Relaxed structures: CuSn with Zn on 5 of 10 Sn sites

The cell and atoms relaxed within their starting symmetry. The learned potential PET-MAD chose the sites of any additives.

The crystal (Cu10Sn5Zn5), relaxed in r2SCAN:
{"group": "C2", "cell": {"a": 15.684, "b": 6.287, "c": 6.569, "beta": 96.8}, "sites": [["Cu", "4c", 0.0235, 0.3943, 0.2014], ["Cu", "4c", 0.056, 0.7525, 0.839], ["Cu", "4c", 0.1303, 0.399, 0.9566], ["Cu", "4c", 0.1583, 0.8424, 0.5557], ["Cu", "4c", 0.2384, 0.3693, 0.7135], ["Sn", "2b", 0, 0.0121, 0.5], ["Sn", "4c", 0.1782, 0.2261, 0.3455], ["Sn", "4c", 0.1998, 0.0095, 0.9163], ["Zn", "2a", 0, 0.0692, 0], ["Zn", "4c", 0.0839, 0.4907, 0.571], ["Zn", "4c", 0.1097, 0.7255, 0.2061]]}
